Relaxed structures from a DFT study of a vacancy of Al in Al2O3 (R-3c)

They can include metastable forms and reference structures, such as a clean host or a free molecule. Learned potentials proposed many of the starting structures, and made any amorphous part.

A periodic cell (Al75O114, charge -1, net moment 2 μB), relaxed in HSE06:
189
Lattice="4.7529 10.9763 -4.3267 7.1293 -9.6043 -4.3267 -11.8822 -1.372 -4.3267" pbc="T T T"
O -0.731 -1.481 -11.898
O 1.649 0.113 -11.905
O -0.922 1.375 -11.904
Al -0.003 0.003 -11.052
Al -0.003 -2.745 -10.573
Al -2.378 1.374 -10.572
Al 2.375 1.372 -10.577
O 3.299 -0.004 -9.753
O 0.724 1.258 -9.752
O 3.104 2.857 -9.753
O -1.652 -5.376 -9.727
O -3.836 -4.104 -9.718
O 0.917 -4.119 -9.735
O -1.651 -2.852 -9.731
O 3.096 -2.858 -9.746
O -4.03 -1.261 -9.731
O 0.724 -1.263 -9.744
O 5.483 -1.26 -9.744
O -1.46 -0.003 -9.745
O -4.027 1.264 -9.732
O 5.484 1.259 -9.746
O -1.649 2.864 -9.744
O -3.829 4.117 -9.734
O 0.919 4.118 -9.742
O -1.65 5.381 -9.733
Al -4.755 -5.482 -8.887
Al -0.007 -5.484 -8.888
Al -2.378 -1.363 -8.893
Al 2.372 -1.363 -8.893
Al 7.122 -1.378 -8.889
Al 0.01 2.741 -8.892
Al 4.744 2.735 -8.893
Al -4.76 2.751 -8.894
Al -2.373 6.849 -8.876
Al -4.755 -8.219 -8.426
Al -2.38 -4.116 -8.414
Al 2.377 -4.118 -8.415
Al -4.769 0.007 -8.425
Al 0.015 0.011 -8.401
Al 4.735 0.006 -8.401
Al 9.499 -0.001 -8.402
Al -2.373 4.113 -8.415
Al 2.377 4.096 -8.397
Al -4.766 8.231 -8.394
O -0.921 -9.613 -7.579
O -3.102 -8.344 -7.581
O -5.486 -6.742 -7.564
O -0.726 -6.749 -7.572
O -3.3 -5.479 -7.561
O 1.455 -5.488 -7.571
O -5.486 -4.218 -7.566
O -0.731 -4.225 -7.569
O 4.023 -4.236 -7.575
O -3.112 -2.629 -7.567
O 1.641 -2.647 -7.577
O 6.407 -2.637 -7.573
O -0.928 -1.369 -7.573
O 3.842 -1.411 -7.618
O 8.583 -1.362 -7.564
O -5.7 -1.346 -7.564
O -3.118 -0.112 -7.573
O 1.652 -0.127 -7.591
O 6.398 -0.116 -7.573
O -5.478 1.492 -7.563
O -0.771 1.492 -7.625
O 4.034 1.486 -7.592
O 8.774 1.486 -7.568
O -3.303 2.749 -7.573
O 1.442 2.746 -7.591
O 6.221 2.743 -7.579
O -5.487 4.008 -7.574
O -0.737 4.016 -7.576
O 4.053 4.029 -7.626
O 8.776 4.007 -7.571
O -7.855 5.607 -7.57
O -3.106 5.599 -7.572
O 1.653 5.602 -7.572
O -5.675 6.857 -7.566
O -0.92 6.859 -7.568
O -3.106 8.123 -7.582
Al -7.127 -6.859 -6.729
Al -2.379 -6.859 -6.725
Al 2.382 -6.858 -6.729
Al 4.754 -2.751 -6.742
Al -4.749 -2.749 -6.719
Al -0.002 -2.74 -6.732
Al 9.505 -2.74 -6.728
Al -7.112 1.449 -6.686
Al -2.377 1.372 -6.738
Al 7.122 1.37 -6.731
Al -4.757 5.486 -6.73
Al 0.006 5.482 -6.718
Al 4.744 5.48 -6.732
Al -2.374 9.602 -6.722
Al 2.376 1.371 -6.53
Al 4.768 -5.496 -6.253
Al 2.373 -1.379 -6.276
Al -9.541 2.749 -6.275
Al -0.001 2.749 -6.272
Al 4.752 2.746 -6.276
Al -4.736 2.752 -6.25
Al 7.123 6.839 -6.253
Al 2.378 -9.605 -6.244
Al -4.752 -5.49 -6.245
Al 0 -5.492 -6.245
Al -7.107 -1.395 -6.209
Al -2.376 -1.369 -6.249
Al 7.124 -1.373 -6.247
Al 2.385 6.834 -6.23
Al -2.376 6.857 -6.239
O 3.13 0.024 -5.503
O 0.828 1.374 -5.528
O 3.163 2.689 -5.519
O 3.11 -8.124 -5.408
O 0.929 -6.866 -5.418
O 5.677 -6.868 -5.409
O -1.65 -5.597 -5.415
O 3.112 -5.605 -5.41
O 7.845 -5.588 -5.368
O -8.775 -4.016 -5.4
O -4.025 -4.003 -5.401
O 0.729 -4.008 -5.407
O 5.482 -4.006 -5.407
O -6.204 -2.754 -5.397
O 3.298 -2.762 -5.418
O -1.459 -2.743 -5.405
O -8.786 -1.475 -5.444
O -4.029 -1.486 -5.408
O 0.72 -1.488 -5.415
O 5.479 -1.49 -5.409
O -6.392 0.11 -5.381
O -1.658 0.111 -5.411
O -8.565 1.371 -5.413
O -3.834 1.371 -5.407
O 5.678 1.367 -5.415
O -6.384 2.642 -5.393
O -1.664 2.637 -5.419
O -4.023 4.231 -5.409
O 0.722 4.231 -5.41
O 5.498 4.234 -5.424
O -1.456 5.492 -5.407
O 3.3 5.47 -5.402
O 0.728 6.756 -5.412
O 5.481 6.751 -5.41
O 3.103 8.344 -5.406
O 0.92 9.602 -5.404
Al 4.75 -8.223 -4.559
Al -2.369 -4.124 -4.558
Al 2.383 -4.122 -4.573
Al -9.505 0.012 -4.578
Al -4.743 0.002 -4.558
Al 4.658 0 -4.642
Al 0.045 0.086 -4.641
Al 2.377 3.935 -4.554
Al -2.367 4.119 -4.566
Al 4.749 8.223 -4.559
Al 2.373 -6.863 -4.09
Al -4.744 -2.749 -4.074
Al 0.01 -2.737 -4.099
Al 4.751 -2.739 -4.098
Al -7.125 1.366 -4.069
Al -2.364 1.372 -4.091
Al 0.036 5.475 -4.08
Al 4.726 5.478 -4.101
O 1.653 -5.376 -3.249
O -0.916 -4.109 -3.245
O 3.835 -4.114 -3.243
O -3.096 -2.853 -3.243
O 1.655 -2.866 -3.241
O -5.474 -1.265 -3.242
O -0.692 -1.257 -3.236
O 4.024 -1.259 -3.239
O 1.342 -0.181 -3.226
O -3.287 -0.006 -3.243
O -5.472 1.259 -3.239
O -0.72 1.253 -3.246
O 4.235 1.257 -3.225
O -3.103 2.849 -3.246
O 1.629 2.957 -3.188
O -0.929 4.12 -3.244
O 3.85 4.122 -3.235
O 1.65 5.425 -3.228
Al -2.38 -1.381 -2.391
Al 2.42 -1.433 -2.366
Al 0.04 2.742 -2.444
Al -0.034 0.008 -1.88
O 0.922 -1.378 -1.056
O -1.663 -0.115 -1.071
O 0.734 1.473 -1.088

A periodic cell (Al75O114, charge -2, net moment 1 μB), relaxed in HSE06:
189
Lattice="4.7529 10.9763 -4.3267 7.1293 -9.6043 -4.3267 -11.8822 -1.372 -4.3267" pbc="T T T"
O -0.732 -1.499 -11.904
O 1.648 0.1 -11.933
O -0.921 1.378 -11.79
Al 0.018 -0.043 -11.065
Al -0.001 2.743 -10.817
Al 0.008 -2.751 -10.579
Al -2.402 1.333 -10.575
Al 2.424 1.369 -10.574
O 0.727 1.264 -9.859
O -1.646 2.865 -9.86
O 0.925 4.112 -9.851
O -1.624 -5.376 -9.752
O 0.728 -1.266 -9.756
O -3.839 4.121 -9.757
O -3.84 -4.125 -9.721
O 0.927 -4.118 -9.744
O -1.649 -2.86 -9.736
O 3.099 -2.847 -9.735
O -4.022 -1.268 -9.724
O 5.485 -1.255 -9.727
O -1.465 -0.012 -9.714
O 3.306 -0.007 -9.733
O -4.034 1.257 -9.734
O 5.485 1.266 -9.726
O 3.118 2.853 -9.717
O -1.657 5.395 -9.709
Al 0.013 -5.488 -8.896
Al -2.359 -1.367 -8.871
Al 2.351 -1.362 -8.895
Al 7.134 -1.374 -8.883
Al -4.73 2.761 -8.898
Al 4.743 2.758 -8.875
Al -2.388 6.846 -8.868
Al -4.784 -5.513 -8.806
Al -2.379 -4.112 -8.423
Al 2.388 -4.112 -8.423
Al -4.751 -0.004 -8.413
Al 4.754 0 -8.409
Al 9.501 0.029 -8.414
Al -0.022 0.152 -8.426
Al 2.255 4.018 -8.419
Al -2.234 4.058 -8.422
Al -4.748 8.244 -8.433
O -0.92 -9.606 -7.559
O -0.715 -6.743 -7.58
O -3.289 -5.478 -7.61
O 1.456 -5.482 -7.581
O -5.491 -4.214 -7.553
O -0.725 -4.223 -7.583
O 4.024 -4.219 -7.565
O -3.108 -2.639 -7.564
O 1.648 -2.633 -7.578
O 6.41 -2.632 -7.556
O -5.682 -1.37 -7.565
O -0.924 -1.366 -7.577
O 3.833 -1.374 -7.571
O 8.59 -1.368 -7.566
O -3.126 -0.125 -7.557
O 1.648 -0.102 -7.598
O 6.404 -0.117 -7.565
O -5.476 1.482 -7.575
O 4.044 1.471 -7.556
O 8.773 1.481 -7.556
O -3.288 2.739 -7.599
O 6.212 2.744 -7.57
O -5.479 4.005 -7.58
O 4.015 3.998 -7.575
O 8.767 4.013 -7.607
O -7.859 5.591 -7.577
O -3.095 5.597 -7.574
O 1.639 5.594 -7.594
O -5.672 6.856 -7.585
O -3.107 8.124 -7.567
O -3.114 -8.329 -7.483
O -5.47 -6.733 -7.468
O -0.781 1.413 -7.466
O 1.542 2.734 -7.458
O -0.761 4.085 -7.464
O -0.918 6.883 -7.549
Al 4.744 5.468 -6.752
Al -7.181 -6.855 -6.741
Al 2.383 -6.861 -6.738
Al -2.345 -6.82 -6.732
Al -4.757 -2.727 -6.719
Al -0.008 -2.726 -6.747
Al 4.754 -2.743 -6.728
Al 9.507 -2.733 -6.719
Al -7.106 1.353 -6.73
Al -2.376 1.365 -6.713
Al 2.379 1.372 -6.709
Al 7.128 1.368 -6.732
Al -4.733 5.488 -6.749
Al -0.004 5.487 -6.71
Al -2.369 9.605 -6.727
Al -0.004 2.739 -6.457
Al 0.007 -5.481 -6.25
Al 4.748 -5.488 -6.271
Al 2.37 -1.366 -6.259
Al -9.405 2.736 -6.317
Al -4.742 2.747 -6.26
Al 2.374 6.856 -6.255
Al 7.117 6.86 -6.252
Al 2.388 -9.585 -6.231
Al -4.777 -5.451 -6.206
Al -7.153 -1.377 -6.232
Al -2.374 -1.373 -6.245
Al 7.133 -1.379 -6.237
Al 4.753 2.742 -6.25
Al -2.377 6.858 -6.242
O 7.898 -5.463 -5.558
O 5.616 -6.841 -5.528
O 3.119 -8.11 -5.411
O 0.92 -6.86 -5.415
O -1.644 -5.595 -5.43
O 3.088 -5.584 -5.428
O -8.782 -4.006 -5.412
O -4.024 -3.994 -5.4
O 0.725 -3.999 -5.415
O 5.483 -4.007 -5.381
O -1.461 -2.756 -5.408
O -6.216 -2.745 -5.397
O 3.294 -2.74 -5.41
O -8.792 -1.478 -5.407
O -4.034 -1.486 -5.4
O 0.718 -1.486 -5.423
O 5.48 -1.482 -5.4
O -6.408 0.109 -5.404
O -1.683 0.078 -5.367
O 3.114 0.098 -5.412
O -8.603 1.381 -5.383
O -3.85 1.366 -5.416
O 0.935 1.367 -5.4
O 5.679 1.367 -5.403
O -6.399 2.627 -5.416
O -1.66 2.622 -5.404
O 3.149 2.613 -5.363
O -4.022 4.236 -5.422
O 0.722 4.246 -5.398
O 5.489 4.229 -5.413
O -1.468 5.527 -5.358
O 3.286 5.477 -5.403
O 5.469 6.744 -5.416
O 0.738 6.757 -5.396
O 3.1 8.342 -5.409
O 0.922 9.608 -5.401
Al 4.883 -8.128 -4.562
Al -2.371 -4.143 -4.563
Al 2.369 -4.118 -4.574
Al -9.643 0.043 -4.56
Al -4.753 0.004 -4.555
Al -0.006 0.021 -4.591
Al 4.747 0.004 -4.559
Al -2.358 4.1 -4.587
Al 2.348 4.077 -4.609
Al 4.748 8.231 -4.573
Al 2.388 -6.875 -4.111
Al -4.754 -2.741 -4.074
Al -0.008 -2.74 -4.096
Al 4.745 -2.738 -4.089
Al -7.146 1.358 -4.083
Al -2.37 1.382 -4.092
Al 2.352 1.372 -4.079
Al -0.01 5.468 -4.089
Al 4.756 5.483 -4.104
O 1.644 -5.382 -3.259
O 3.821 -4.105 -3.252
O 1.642 -2.862 -3.251
O 1.461 -0.04 -3.285
O -0.735 1.235 -3.266
O -3.138 2.868 -3.292
O -0.922 -4.122 -3.247
O -3.104 -2.855 -3.239
O -5.479 -1.255 -3.239
O -0.732 -1.276 -3.24
O 4.023 -1.264 -3.241
O -3.305 0.006 -3.234
O -5.49 1.261 -3.246
O 4.02 1.253 -3.232
O 1.659 2.87 -3.245
O -0.912 4.118 -3.236
O 3.861 4.108 -3.249
O 1.641 5.376 -3.213
Al -2.374 -1.365 -2.399
Al 2.37 -1.371 -2.407
Al -0.043 2.684 -2.314
Al 0.008 -0.005 -1.945
O 0.765 1.448 -1.211
O 0.916 -1.389 -1.096
O -1.633 -0.1 -1.06

A periodic cell (Al75O114, charge -3), relaxed in HSE06:
189
Lattice="4.7529 10.9763 -4.3267 7.1293 -9.6043 -4.3267 -11.8822 -1.372 -4.3267" pbc="T T T"
O -0.73 -1.496 -11.906
O 1.653 0.095 -11.925
O -0.925 1.374 -11.784
Al 0.021 -0.043 -11.064
Al -0.001 2.744 -10.817
Al 0.004 -2.752 -10.581
Al -2.404 1.332 -10.57
Al 2.424 1.369 -10.57
O 0.724 1.258 -9.851
O -1.649 2.86 -9.851
O 0.924 4.114 -9.851
O -1.627 -5.366 -9.754
O 0.727 -1.269 -9.755
O -3.84 4.121 -9.755
O -3.83 -4.125 -9.733
O 0.926 -4.118 -9.744
O -1.647 -2.853 -9.741
O 3.098 -2.845 -9.737
O -4.024 -1.267 -9.722
O 5.484 -1.254 -9.727
O -1.468 -0.013 -9.71
O 3.306 -0.008 -9.728
O -4.037 1.256 -9.728
O 5.485 1.265 -9.722
O 3.121 2.852 -9.71
O -1.654 5.394 -9.71
Al -4.731 -5.643 -8.885
Al 0.002 -5.487 -8.901
Al -2.36 -1.37 -8.871
Al 2.35 -1.362 -8.893
Al 7.134 -1.379 -8.883
Al -4.732 2.762 -8.893
Al 4.743 2.758 -8.871
Al -2.384 6.845 -8.871
Al -2.394 -4.118 -8.437
Al 2.385 -4.115 -8.425
Al -4.756 -0.001 -8.406
Al 4.754 -0.001 -8.406
Al 9.501 0.027 -8.415
Al -0.023 0.155 -8.422
Al 2.253 4.018 -8.423
Al -2.231 4.058 -8.423
Al -4.747 8.248 -8.437
O -0.914 -9.609 -7.553
O -0.717 -6.744 -7.579
O -3.286 -5.475 -7.598
O 1.451 -5.482 -7.58
O -5.481 -4.219 -7.553
O -0.73 -4.221 -7.585
O 4.013 -4.215 -7.566
O -3.107 -2.635 -7.567
O 1.645 -2.632 -7.579
O 6.412 -2.632 -7.558
O -5.68 -1.37 -7.564
O -0.924 -1.363 -7.575
O 3.833 -1.377 -7.57
O 8.59 -1.362 -7.571
O -3.127 -0.122 -7.553
O 1.648 -0.102 -7.597
O 6.402 -0.118 -7.564
O -5.486 1.485 -7.57
O 4.045 1.469 -7.553
O 8.77 1.479 -7.553
O -3.29 2.739 -7.597
O 6.211 2.744 -7.567
O -5.48 4.007 -7.579
O 4.018 3.998 -7.575
O 8.76 4.009 -7.598
O -7.85 5.6 -7.58
O -3.096 5.598 -7.575
O 1.64 5.595 -7.597
O -5.668 6.858 -7.585
O -0.919 6.885 -7.553
O -3.106 8.124 -7.567
O -3.104 -8.348 -7.457
O -5.478 -6.746 -7.457
O -0.782 1.415 -7.462
O 1.542 2.732 -7.462
O -0.761 4.086 -7.462
Al -7.178 -6.857 -6.738
Al 2.379 -6.86 -6.737
Al -2.35 -6.82 -6.738
Al -4.758 -2.736 -6.727
Al -0.011 -2.726 -6.749
Al 4.757 -2.749 -6.724
Al 9.504 -2.746 -6.737
Al -7.137 1.371 -6.724
Al -2.376 1.368 -6.703
Al 2.379 1.375 -6.703
Al 7.124 1.364 -6.727
Al -4.733 5.488 -6.749
Al -0.004 5.489 -6.703
Al 4.742 5.471 -6.749
Al -2.368 9.605 -6.727
Al -0.001 2.744 -6.45
Al 0.004 -5.48 -6.254
Al 4.749 -5.491 -6.277
Al 2.371 -1.367 -6.256
Al -9.507 2.748 -6.277
Al -4.746 2.745 -6.256
Al 2.374 6.854 -6.256
Al 7.12 6.86 -6.254
Al 2.386 -9.586 -6.232
Al -4.775 -5.445 -6.243
Al -7.15 -1.372 -6.232
Al -2.376 -1.37 -6.244
Al 7.139 -1.39 -6.232
Al 4.75 2.744 -6.244
Al -2.376 6.858 -6.244
O 5.586 -6.848 -5.519
O 7.91 -5.53 -5.519
O 3.11 -8.114 -5.406
O 0.917 -6.859 -5.414
O -1.642 -5.595 -5.428
O 3.084 -5.585 -5.427
O -8.778 -4.007 -5.414
O -4.024 -3.992 -5.402
O 0.726 -3.998 -5.417
O 5.48 -4.014 -5.384
O -1.462 -2.754 -5.41
O -6.216 -2.742 -5.396
O 3.295 -2.739 -5.411
O -8.788 -1.481 -5.406
O -4.033 -1.484 -5.401
O 0.717 -1.484 -5.422
O 5.483 -1.484 -5.402
O -6.404 0.109 -5.402
O -1.682 0.079 -5.362
O 3.115 0.099 -5.414
O -8.593 1.377 -5.384
O -3.849 1.368 -5.414
O 0.936 1.367 -5.404
O 5.677 1.366 -5.401
O -6.397 2.632 -5.411
O -1.661 2.621 -5.404
O 3.148 2.621 -5.362
O -4.021 4.237 -5.422
O 0.723 4.244 -5.404
O 5.492 4.228 -5.41
O -1.468 5.533 -5.362
O 3.303 5.48 -5.422
O 5.476 6.745 -5.417
O 0.732 6.765 -5.414
O 3.1 8.34 -5.411
O 0.919 9.607 -5.402
Al 4.876 -8.135 -4.558
Al -2.372 -4.143 -4.566
Al 2.374 -4.115 -4.575
Al -4.75 0.009 -4.556
Al -0.004 0.031 -4.581
Al 4.743 -0.001 -4.556
Al -9.652 0.058 -4.558
Al -2.348 4.104 -4.581
Al 2.351 4.097 -4.581
Al 4.752 8.23 -4.575
Al 2.386 -6.874 -4.11
Al 4.778 -2.754 -4.088
Al -4.753 -2.742 -4.079
Al -0.006 -2.737 -4.098
Al -7.151 1.355 -4.088
Al -2.352 1.391 -4.073
Al 2.347 1.385 -4.073
Al 0.003 5.457 -4.073
Al 4.749 5.48 -4.098
O 1.643 -5.381 -3.259
O -0.92 -4.118 -3.252
O 3.822 -4.108 -3.253
O 1.645 -2.862 -3.254
O 1.467 -0.044 -3.292
O -3.149 2.868 -3.292
O 1.681 5.409 -3.292
O -3.101 -2.852 -3.243
O -5.477 -1.256 -3.237
O -0.733 -1.277 -3.24
O 4.031 -1.271 -3.244
O -3.304 0.009 -3.232
O -0.725 1.244 -3.25
O -5.493 1.26 -3.244
O 4.02 1.251 -3.232
O 1.661 2.867 -3.25
O -0.938 4.121 -3.25
O 3.848 4.12 -3.24
Al -2.375 -1.365 -2.398
Al 2.375 -1.37 -2.41
Al -0.001 2.744 -2.203
Al 0.003 -0.001 -1.951
O 0.76 1.402 -1.192
O 0.918 -1.396 -1.101
O -1.641 -0.107 -1.058

A periodic cell (Al75O114, charge -1, net moment 2 μB), relaxed in DD-r2SCAN (32.2% exact exchange):
189
Lattice="4.7188 10.8976 -4.2966 7.0782 -9.5354 -4.2966 -11.797 -1.3622 -4.2966" pbc="T T T"
O -0.726 -1.469 -11.818
O 1.637 0.111 -11.824
O -0.915 1.365 -11.822
Al -0.004 0.003 -10.975
Al -0.004 -2.725 -10.502
Al -2.362 1.364 -10.5
Al 2.358 1.362 -10.504
O -1.64 -5.338 -9.66
O -3.809 -4.075 -9.652
O 0.909 -4.089 -9.667
O -1.638 -2.831 -9.664
O 3.073 -2.837 -9.678
O -4.001 -1.254 -9.664
O 0.719 -1.255 -9.677
O 5.443 -1.252 -9.677
O -1.451 -0.003 -9.678
O 3.274 -0.004 -9.686
O 0.719 1.249 -9.685
O -3.998 1.254 -9.664
O 5.445 1.251 -9.679
O -1.638 2.841 -9.676
O 3.082 2.835 -9.686
O -3.803 4.086 -9.667
O 0.911 4.088 -9.676
O -1.638 5.342 -9.666
Al -4.72 -5.444 -8.826
Al -0.008 -5.443 -8.825
Al -2.361 -1.354 -8.831
Al 2.355 -1.353 -8.831
Al 7.071 -1.368 -8.829
Al -4.728 2.729 -8.832
Al 0.009 2.721 -8.83
Al 4.709 2.715 -8.831
Al -2.354 6.798 -8.813
Al -4.722 -8.162 -8.37
Al -2.364 -4.087 -8.357
Al 2.359 -4.087 -8.358
Al -4.736 0.002 -8.365
Al -2.357 4.082 -8.358
Al 0.014 0.011 -8.344
Al 4.7 0.005 -8.344
Al 9.43 -0.001 -8.348
Al 2.359 4.066 -8.34
Al -4.731 8.172 -8.335
O 3.815 -1.402 -7.566
O -0.766 1.48 -7.572
O 4.023 4 -7.573
O -0.913 -9.544 -7.527
O -3.081 -8.284 -7.529
O -5.448 -6.695 -7.513
O -0.722 -6.701 -7.518
O -3.276 -5.441 -7.51
O 1.445 -5.448 -7.517
O -5.447 -4.189 -7.515
O -0.726 -4.194 -7.517
O 3.993 -4.205 -7.523
O -3.088 -2.611 -7.517
O 1.628 -2.628 -7.524
O 6.36 -2.619 -7.522
O -0.921 -1.359 -7.521
O 8.522 -1.352 -7.513
O -5.661 -1.34 -7.509
O -3.097 -0.112 -7.521
O 1.639 -0.126 -7.538
O 6.351 -0.115 -7.521
O -5.444 1.479 -7.51
O 4.004 1.475 -7.54
O 8.71 1.474 -7.516
O -3.281 2.728 -7.521
O 1.431 2.726 -7.54
O 6.177 2.723 -7.526
O -5.449 3.979 -7.522
O -0.733 3.987 -7.524
O 8.712 3.979 -7.519
O -7.799 5.567 -7.518
O -3.085 5.557 -7.52
O 1.64 5.56 -7.521
O -5.633 6.809 -7.515
O -0.913 6.809 -7.516
O -3.084 8.065 -7.529
Al -7.076 -6.811 -6.682
Al -2.363 -6.81 -6.678
Al 2.364 -6.809 -6.682
Al -4.716 -2.727 -6.679
Al -0.003 -2.72 -6.683
Al 4.719 -2.733 -6.696
Al 9.437 -2.721 -6.682
Al -2.361 1.362 -6.691
Al 7.071 1.359 -6.683
Al -4.724 5.446 -6.682
Al 0.005 5.442 -6.672
Al 4.709 5.441 -6.685
Al -2.357 9.533 -6.675
Al -7.062 1.45 -6.632
Al 2.359 1.361 -6.484
Al 2.362 -9.537 -6.203
Al -4.718 -5.45 -6.204
Al -0.001 -5.451 -6.202
Al 4.733 -5.458 -6.211
Al -7.048 -1.387 -6.169
Al -2.361 -1.36 -6.208
Al 2.356 -1.368 -6.233
Al 7.074 -1.365 -6.207
Al -9.474 2.729 -6.234
Al -4.702 2.733 -6.208
Al -0.001 2.729 -6.23
Al 4.717 2.725 -6.232
Al -2.36 6.807 -6.197
Al 2.366 6.785 -6.188
Al 7.071 6.788 -6.21
O 3.111 0.023 -5.465
O 0.82 1.363 -5.489
O 3.139 2.672 -5.482
O 3.087 -8.066 -5.371
O 0.921 -6.816 -5.381
O 5.635 -6.821 -5.373
O -1.639 -5.556 -5.378
O 3.089 -5.564 -5.372
O -8.71 -3.99 -5.361
O -3.996 -3.976 -5.366
O 0.723 -3.978 -5.368
O 5.443 -3.98 -5.37
O -6.16 -2.737 -5.359
O -1.45 -2.723 -5.368
O 3.273 -2.742 -5.38
O -8.717 -1.463 -5.409
O -4.001 -1.475 -5.372
O 0.714 -1.475 -5.374
O 5.442 -1.482 -5.374
O -1.65 0.109 -5.375
O -8.504 1.364 -5.374
O -3.809 1.362 -5.37
O 5.635 1.355 -5.375
O -6.337 2.626 -5.354
O -1.652 2.618 -5.382
O -3.994 4.2 -5.371
O 0.715 4.201 -5.373
O 5.458 4.203 -5.387
O 3.275 5.432 -5.366
O -1.448 5.453 -5.37
O 0.722 6.708 -5.376
O 5.442 6.704 -5.373
O 3.081 8.283 -5.37
O 0.912 9.532 -5.369
O 7.789 -5.549 -5.333
O -6.347 0.111 -5.349
Al 4.629 -0.008 -4.615
Al 0.036 0.085 -4.612
Al 4.715 -8.165 -4.527
Al -2.353 -4.094 -4.527
Al 2.364 -4.091 -4.541
Al -9.437 0.012 -4.547
Al -4.71 0.001 -4.527
Al 2.357 3.907 -4.521
Al -2.351 4.089 -4.534
Al 4.715 8.165 -4.528
Al 2.355 -6.814 -4.062
Al 0.005 -2.714 -4.067
Al 4.718 -2.722 -4.072
Al -2.35 1.362 -4.064
Al 0.035 5.435 -4.054
Al 4.691 5.44 -4.075
Al -4.71 -2.731 -4.05
Al -7.075 1.357 -4.04
O 1.64 -5.337 -3.226
O -0.909 -4.079 -3.222
O 3.807 -4.084 -3.221
O -3.076 -2.833 -3.222
O 1.643 -2.839 -3.218
O -5.437 -1.256 -3.222
O -0.689 -1.244 -3.21
O 3.998 -1.249 -3.218
O 1.356 -0.169 -3.211
O -3.265 -0.006 -3.222
O -0.714 1.243 -3.226
O -5.435 1.25 -3.217
O 4.187 1.263 -3.21
O -3.082 2.828 -3.224
O 1.618 2.932 -3.167
O -0.923 4.089 -3.222
O 3.822 4.096 -3.211
O 1.637 5.387 -3.207
Al -2.36 -1.373 -2.381
Al 0.042 2.722 -2.429
Al 2.413 -1.427 -2.342
Al -0.04 0.004 -1.871
O 0.918 -1.367 -1.055
O -1.653 -0.113 -1.064
O 0.729 1.457 -1.084
